Relaxed structures: I4/mmm In(110) on I4/mcm Co2B(101)

6 cells of In(110) on 4 of Co2B(101), with [1-11] along [10-1]; the film is strained by −1.2% and −2.5% in the plane and +4.2% along its normal. The learned potential PET-MAD placed the film on the substrate, for up to three pairs of terminations. DFT then relaxed up to 6 Å on each side of the interface, with the rest of the substrate held and the rest of the film rigid, and the same atoms of each slab alone.

The interface (B28Co56In30), relaxed in r2SCAN+rVV10:
114
Lattice="5.1771 3.9182 0 -5.9308 7.8363 0 0 0 35.84" pbc="T T F"
Co -1.991 3.618 7.103
Co 2.08 3.618 7.103
Co -4.956 7.536 7.103
Co -0.885 7.536 7.103
B 2.011 1.522 7.364
B -0.954 5.44 7.364
B 3.117 5.44 7.364
B 0.151 9.358 7.364
Co -0.025 2.024 7.626
Co -2.99 5.943 7.626
Co 1.081 5.943 7.626
Co -1.884 9.861 7.626
Co -0.025 4.101 8.708
Co 4.047 4.101 8.708
Co -2.99 8.019 8.708
Co 1.081 8.019 8.708
B 0.905 0.685 8.97
B -2.06 4.603 8.97
B 2.011 4.603 8.97
B -0.955 8.521 8.97
Co 1.942 2.508 9.232
Co -1.024 6.426 9.232
Co 3.047 6.426 9.232
Co 0.082 10.344 9.232
Co -0.131 1.944 10.314
Co -3.097 5.862 10.314
Co 0.974 5.862 10.314
Co -1.991 9.78 10.314
B 0.905 3.766 10.576
B 4.976 3.766 10.576
B -2.06 7.684 10.576
B 2.011 7.684 10.576
Co -1.131 4.269 10.838
Co 2.941 4.269 10.838
Co -4.096 8.187 10.838
Co -0.025 8.187 10.838
Co 1.835 2.427 11.92
Co -1.131 6.345 11.92
Co 2.941 6.345 11.92
Co -0.025 10.263 11.92
B -0.201 2.929 12.182
B 3.87 2.929 12.182
B -3.166 6.847 12.182
B 0.905 6.847 12.182
Co -0.27 0.834 12.444
Co -3.236 4.752 12.444
Co 0.836 4.752 12.444
Co -2.13 8.67 12.444
Co -1.239 4.187 13.532
Co 2.836 4.185 13.526
Co -4.202 8.102 13.53
Co -0.132 8.105 13.533
B -1.3 2.097 13.778
B 2.771 2.097 13.779
B -4.267 6.013 13.786
B -0.193 6.017 13.774
Co 0.737 2.59 14.049
Co 1.84 6.507 14.048
Co -2.236 6.497 14.052
Co -1.122 10.418 14.053
Co -0.374 0.743 15.097
Co -3.368 4.661 15.124
Co 0.71 4.663 15.107
Co -2.244 8.579 15.1
B 2.75 5.165 15.429
B -4.287 9.078 15.447
B -1.339 5.166 15.471
B -0.227 9.074 15.474
Co -1.354 3.069 15.67
Co 2.714 3.064 15.66
Co -4.349 6.978 15.668
Co -0.273 6.97 15.668
Co 1.732 6.452 16.734
Co 0.644 2.547 16.766
Co -2.38 6.449 16.785
B -1.289 8.261 16.844
Co -1.242 10.369 16.824
B 0.565 0.501 16.884
B -2.391 4.356 16.873
B 1.67 4.42 16.871
Co 3.721 4.84 17.187
Co -3.294 8.771 17.231
Co -0.351 4.847 17.254
Co 0.747 8.72 17.3
In 2.558 3.08 18.738
In -4.54 7.113 18.786
In -0.827 2.726 18.874
In 0.772 6.44 19.099
In -2.237 5.298 19.186
In -1.336 8.671 19.224
In 3.104 5.1 21.112
In 0.351 3.657 21.529
In -3.373 9.178 21.464
In 1.538 8.142 21.604
In -0.486 10.909 21.574
In -1.287 6.621 21.681
In 0.373 1.526 23.971
In 2.961 3.485 23.971
In -1.604 4.138 23.971
In 0.984 6.097 23.971
In -3.581 6.75 23.971
In -0.993 8.709 23.971
In 0.678 3.805 26.365
In 3.267 5.764 26.365
In -1.298 6.417 26.365
In 1.29 8.376 26.365
In -3.275 9.029 26.365
In -0.687 10.989 26.365
In 0.373 1.524 28.772
In 2.961 3.483 28.772
In -1.604 4.136 28.772
In 0.984 6.095 28.772
In -3.581 6.748 28.772
In -0.993 8.707 28.772

The strained slab of I4/mmm In(110) alone (In30), relaxed in r2SCAN+rVV10:
30
Lattice="5.1771 3.9182 0 -5.9308 7.8363 0 0 0 23.04" pbc="T T F"
In 0.369 1.544 6.552
In 2.957 3.503 6.552
In -1.608 4.156 6.552
In 0.98 6.115 6.552
In -3.585 6.768 6.552
In -0.996 8.727 6.552
In 0.675 3.83 9.048
In 3.263 5.789 9.048
In -1.302 6.442 9.048
In 1.286 8.401 9.048
In -3.279 9.054 9.048
In -0.691 11.013 9.048
In 0.368 1.544 11.519
In 2.957 3.504 11.519
In -1.609 4.157 11.519
In 0.98 6.116 11.519
In -3.585 6.769 11.519
In -0.997 8.728 11.519
In 0.674 3.824 13.914
In 3.263 5.783 13.914
In -1.303 6.436 13.914
In 1.286 8.395 13.914
In -3.28 9.048 13.914
In -0.691 11.007 13.914
In 0.369 1.542 16.32
In 2.957 3.501 16.32
In -1.608 4.154 16.32
In 0.98 6.113 16.32
In -3.585 6.766 16.32
In -0.997 8.725 16.32
